Relaxed surfaces of ScY7O12 (R-3)

Miller indices refer to the conventional cell with roughly a = 9.5 Å, c = 11.1 Å. A slab's termination, or an adsorbate's site, needn't be the most stable one. Unless it was free, the lattice is the bulk crystal's, which may come from another functional.

A (21-34) slab (60 O, 5 Sc and 35 Y atoms), relaxed in r2SCAN:
100
Lattice="6.6286 0 0 0.6196 21.2442 0 0 0 24.5383" pbc="T T F"
O 4.628 16.916 7.76
Y 4.736 9.546 7.86
O 0.96 5.86 8.011
O 6.36 11.078 8.042
O 6.103 19.295 7.982
O 2.716 8.915 8.051
O 2.766 13.472 8.114
Y 2.969 6.612 8.188
Y 3.918 19.056 8.215
O 4.067 21.212 8.218
O 6.137 2.358 8.284
Y 0.68 12.99 8.308
Y 2.896 15.712 8.346
Sc 6.556 17.388 8.276
O 3.355 4.485 8.384
O 5.072 7.559 8.378
O 0.573 15.289 8.532
Y 5.64 0.267 8.59
O 1.992 17.787 8.612
Y 1.162 3.779 8.671
Y 4.538 3.323 9.705
Y 6.59 6.795 9.725
O 4.249 10.589 9.757
O 5.813 13.094 9.937
Y 3.604 12.746 10.017
O 1.2 20.877 10.059
Y 2.676 0.435 10.239
O 2.306 2.6 10.205
O 6.383 4.567 10.203
O 2.251 7.056 10.207
Y 2.408 9.323 10.213
Sc 6.23 10.969 10.194
O 3.753 15.111 10.193
O 1.574 11.714 10.326
O 6.287 17.457 10.296
O 3.709 19.364 10.391
O 4.804 1.099 10.499
O 6.808 9.053 10.526
Y 6.014 15.231 10.546
Y 1.493 18.764 10.723
O 4.009 4.287 11.776
O 5.463 6.736 11.811
Y 4.844 18.265 11.93
Y 6.341 0.626 12.008
O 0.898 14.636 12.021
Y 3.198 6.396 12.11
O 3.404 8.789 12.144
O 5.993 11.16 12.243
Sc 6.009 4.735 12.269
O 3.377 13.117 12.258
Y 3.004 15.357 12.269
O 2.632 17.597 12.281
O 6.644 19.553 12.296
O 1.986 0.68 12.394
Y 2.191 3.073 12.428
Y 5.676 8.843 12.531
O 5.111 16.077 12.517
Y 1.165 12.449 12.609
O 6.555 2.733 12.727
O 1.38 5.182 12.763
Y 4.516 11.95 13.815
O 5.21 0.416 14.012
O 0.586 8.37 14.039
Y 6.623 15.482 13.993
O 2.3 11.349 14.148
O 6.35 13.256 14.242
O 4.435 18.999 14.212
Y 2.982 0.146 14.325
O 3.138 2.413 14.331
O 5.635 4.902 14.335
O 3.083 6.869 14.333
Y 2.713 9.034 14.3
O 2.256 15.602 14.345
Sc 6.407 19.744 14.344
O 4.809 9.836 14.48
Y 2.405 17.968 14.522
O 6.825 17.619 14.602
Y 5.427 2.674 14.813
Y 0.851 6.146 14.833
O 1.76 20.124 14.782
Y 4.227 5.69 15.868
Y 6.378 9.202 15.948
O 4.017 12.926 15.926
O 5.436 15.424 16.006
O 0.317 1.91 16.16
O 2.034 4.984 16.154
Y 3.112 15.001 16.192
Y 5.329 17.723 16.23
O 5.881 7.111 16.255
O 1.942 9.502 16.32
Y 2.091 11.658 16.323
Sc 6.081 13.326 16.262
Y 2.42 2.857 16.351
O 3.243 17.242 16.424
O 2.673 0.554 16.487
O 4.43 3.61 16.528
O 6.278 19.636 16.497
O 6.534 11.419 16.556
Y 1.273 21.167 16.678
O 1.381 13.797 16.778

A (0001) slab (72 O, 6 Sc and 42 Y atoms), relaxed in r2SCAN:
120
Lattice="9.5908 0 0 0 16.6117 0 0 0 26.2312" pbc="T T F"
Sc 0.005 0.021 7.718
O 8.237 3.932 8.537
O 2.029 5.172 8.521
O 3.49 12.28 8.45
O 6.822 13.554 8.467
O 4.052 15.788 8.454
O 7.939 0.25 8.637
O 1.03 1.304 8.675
O 8.894 7.522 8.662
O 0.613 15.099 8.662
O 5.875 9.777 9.01
O 5.472 6.604 9.096
Y 5.617 0.492 9.158
Y 2.423 3.235 9.231
O 2.908 8.547 9.206
Y 1.587 12.914 9.166
Y 9.576 5.57 9.327
Y 7.14 11.472 9.261
Y 4.79 13.822 9.254
Y 6.332 4.675 9.388
Y 0.798 8.77 9.65
Y 7.021 8.037 9.75
Y 3.892 10.408 9.733
Y 8.636 2.26 9.839
Y 3.379 6.493 9.796
Y 8.101 14.681 9.815
Y 2.411 16.301 9.835
O 3.754 1.453 9.984
O 6.412 2.392 10.041
O 1.602 10.941 10.039
O 9.038 12.71 9.969
O 4.189 4.228 10.066
O 8.474 9.916 10.122
O 0.758 3.578 10.524
O 2.769 14.156 10.502
O 6.043 15.498 10.496
O 5.555 12.158 10.591
O 7.701 5.711 10.666
O 1.144 6.91 10.736
Sc 9.566 11.199 11.305
Sc 4.787 2.719 11.35
O 8.772 1.785 12.028
O 6.765 8.047 12.03
O 4.033 10.147 12.008
O 8.417 15.036 12.006
O 1.958 16.413 12.009
O 3.611 6.698 12.076
O 0.64 9.483 12.397
O 3.148 2.944 12.601
O 5.848 4.049 12.575
O 7.936 11.411 12.602
O 1.012 12.422 12.638
O 5.406 1.216 12.674
Y 0.895 3.3 12.702
Y 5.637 11.65 12.731
Y 2.434 14.174 12.714
Y 6.277 15.73 12.699
Y 7.259 5.917 12.788
Y 1.489 7.337 12.838
Y 0 0 13.116
Y 4.795 8.306 13.116
Y 8.102 9.275 13.393
Y 2.331 10.694 13.443
Y 3.314 0.882 13.532
Y 7.157 2.438 13.517
Y 3.953 4.961 13.5
Y 8.695 13.312 13.529
O 8.579 4.19 13.593
O 1.655 5.201 13.629
O 6.443 13.667 13.63
O 4.184 15.396 13.558
O 3.743 12.563 13.656
O 8.951 7.129 13.834
O 7.633 0.199 14.222
O 1.174 1.576 14.226
O 5.557 6.464 14.224
O 2.826 8.565 14.201
O 5.98 9.914 14.155
O 0.819 14.827 14.203
Sc 0.024 5.413 14.926
Sc 4.804 13.892 14.881
O 8.446 9.702 15.495
O 4.036 4.454 15.64
O 1.889 10.9 15.566
O 3.548 1.114 15.735
O 6.822 2.455 15.729
O 8.833 13.034 15.707
O 1.117 6.695 16.109
O 7.989 5.671 16.192
O 5.402 12.384 16.166
O 3.179 14.22 16.19
O 5.837 15.158 16.247
O 0.553 3.902 16.262
Y 7.179 0.31 16.396
Y 1.489 1.931 16.416
Y 6.212 10.119 16.435
Y 0.955 14.352 16.392
Y 5.698 6.204 16.498
Y 2.57 8.575 16.481
Y 8.793 7.842 16.581
Y 3.259 11.936 16.844
Y 0.015 11.042 16.904
Y 4.801 2.789 16.978
Y 2.451 5.139 16.971
O 6.682 8.065 17.025
Y 7.167 13.377 17
Y 8.004 3.698 17.065
O 4.118 10.008 17.135
Y 3.974 16.12 17.074
O 3.715 6.835 17.221
O 8.977 1.513 17.569
O 0.697 9.089 17.569
O 8.56 15.308 17.557
O 1.652 16.362 17.594
O 7.562 11.44 17.71
O 1.354 12.68 17.694
O 5.539 0.824 17.777
O 2.769 3.058 17.764
O 6.1 4.332 17.781
Sc 9.586 16.591 18.513

A (21-31) slab (48 O, 4 Sc and 28 Y atoms), relaxed in r2SCAN with the first 32 atoms held:
80
Lattice="6.6286 0 0 -0.9295 14.5124 0 0 0 27.2388" pbc="T T F"
Y 3.22 5.151 11.543
Y 0.872 7.812 11.525
Y 3.004 1.14 11.682
Y 4.208 8.981 11.838
Y 1.859 11.641 11.82
Y 5.084 13.94 12.032
O -0.401 11.964 12.122
O 2.816 13.593 12.225
O 0.891 0.99 12.455
O 1.998 9.446 12.499
O 1.386 5.896 12.696
O 5.648 7.499 12.826
Sc 6.009 5.449 13.19
O 6.369 3.4 13.554
O 4.004 5.003 13.685
O 3.391 1.453 13.882
O 4.499 9.908 13.925
O 1.643 11.819 14.155
Y -0.624 11.471 14.348
O 4.861 13.448 14.258
Y 1.182 1.918 14.542
Y 2.6 13.77 14.561
Y 2.385 9.759 14.699
Y 2.169 5.747 14.837
Y 4.517 3.087 14.856
Y 5.394 8.046 15.049
O -0.092 6.07 15.14
O 3.126 7.699 15.243
O 2.308 3.552 15.516
O 0.271 9.609 15.472
O 1.695 0.002 15.713
O 5.958 1.606 15.844
O 4.072 2.126 7.788
O 2.666 13.101 7.858
O 4.905 7.195 8.01
O 1.926 9.112 8.05
O 5.166 10.64 8.264
Y -0.285 8.756 8.41
Y 2.992 10.993 8.503
Y 0.683 13.514 8.601
Y 2.835 7.152 8.692
Y 4.606 0.4 8.778
Y 2.491 3.068 8.863
O 0.334 3.486 9.072
Y 5.73 5.291 9.063
O 3.427 5.023 9.169
O 0.669 6.867 9.414
O 2.471 0.688 9.537
O 1.073 11.722 9.679
O 5.365 13.417 9.656
Sc 5.661 11.334 10.166
O -0.557 9.286 10.544
O 3.68 10.9 10.635
O 5.097 1.288 10.847
O 3.103 7.368 10.824
O 2.312 3.185 11.109
O 5.471 4.835 11.198
Y -0.003 2.845 11.302
Sc 5.398 14.051 16.258
O 5.75 12.019 16.544
O 3.396 13.634 16.66
O 2.809 10.107 16.826
O 4.744 3.986 16.93
O 2.002 5.883 17.172
O 5.087 7.667 17.238
Y -0.338 5.504 17.536
Y 2.873 7.867 17.47
Y 0.602 10.671 17.632
Y 2.62 3.74 17.699
Y 3.888 11.635 17.856
Y 1.541 14.362 17.854
Y 5.708 2.079 17.985
O 0.263 0.208 18.103
O 3.492 1.757 18.287
O 0.565 3.585 18.278
O 1.129 8.662 18.526
O 1.846 12.264 18.499
O 5.307 10.212 18.792
Sc 5.928 8.231 19.033
O 5.786 6.364 19.418

A (11-23) slab (48 O, 4 Sc and 28 Y atoms), relaxed in r2SCAN with the first 31 atoms held:
80
Lattice="6.6286 0 0 0.3098 15.0933 0 0 0 26.6542" pbc="T T F"
O 5.958 3.614 11.266
O 3.436 1.204 11.536
Y 1.182 4.924 11.54
O 5.791 14.261 11.451
O 4.314 11.824 11.697
Y 3.53 13.968 11.782
Y 5.704 1.408 11.878
Sc 6.319 12.331 12.129
Y 6.624 8.161 12.379
Y 2.479 10.694 12.475
O 1.695 12.838 12.56
Y 4.517 4.645 12.718
O 2.263 8.364 12.721
O 0.218 10.401 12.806
O 6.369 5.955 12.992
O 2.308 3.999 13.202
O 0.581 1.031 13.452
Y 2.695 1.808 13.579
O 4.808 2.586 13.706
O 3.391 14.712 13.957
O 5.958 12.755 14.167
O 5.481 8.31 14.352
O 3.436 10.346 14.438
Y 1.182 14.065 14.441
O 4.004 5.872 14.598
Y 3.22 8.016 14.684
Y 5.704 10.549 14.779
Sc 6.009 6.379 15.03
Y 6.314 2.209 15.281
Y 2.169 4.742 15.376
O 1.386 6.887 15.461
O 1.114 13.04 7.765
Y 3.209 13.541 7.959
O 3.564 11.534 8.303
O 6.384 9.491 8.505
O 4.724 14.935 8.534
O 3.744 7.082 8.71
Y 1.337 10.978 8.719
O 5.815 5.169 8.76
O 4.344 2.827 8.906
Y 3.609 4.891 9.003
Y 5.915 7.394 9.043
Sc 6.291 3.258 9.285
Y 6.685 14.242 9.331
Y 2.731 1.481 9.553
O 1.73 3.706 9.601
Y 4.792 10.573 9.786
O 0.28 1.323 9.865
O 2.424 14.325 9.869
O 6.586 11.943 10.1
O 2.548 9.966 10.34
O 0.85 6.974 10.607
Y 2.935 7.791 10.608
O 5.065 8.497 10.855
O 3.373 5.562 11.122
O 1.927 2.384 15.609
Y 4.537 13.764 15.601
O 6.476 4.421 15.748
O 6.039 0.042 15.883
O 2.332 13.211 16.115
O 0.612 10.201 16.365
Y 2.718 10.971 16.472
O 4.835 11.75 16.607
O 3.123 8.814 16.784
O 3.164 4.22 17.296
O 5.612 6.678 17.29
O 5.226 2.324 17.41
Y 2.855 1.952 17.477
Y 5.215 4.512 17.511
Y 0.944 8.092 17.525
O 4.079 14.992 17.606
Sc 5.843 0.316 17.87
Y 6.435 11.322 18.123
Y 2.185 13.778 18.231
O 1.159 0.878 18.303
Y 4.204 8.022 18.403
O 2.006 11.628 18.462
O 6.627 13.577 18.465
O 5.955 9.282 18.737
O 2.282 7.384 18.963
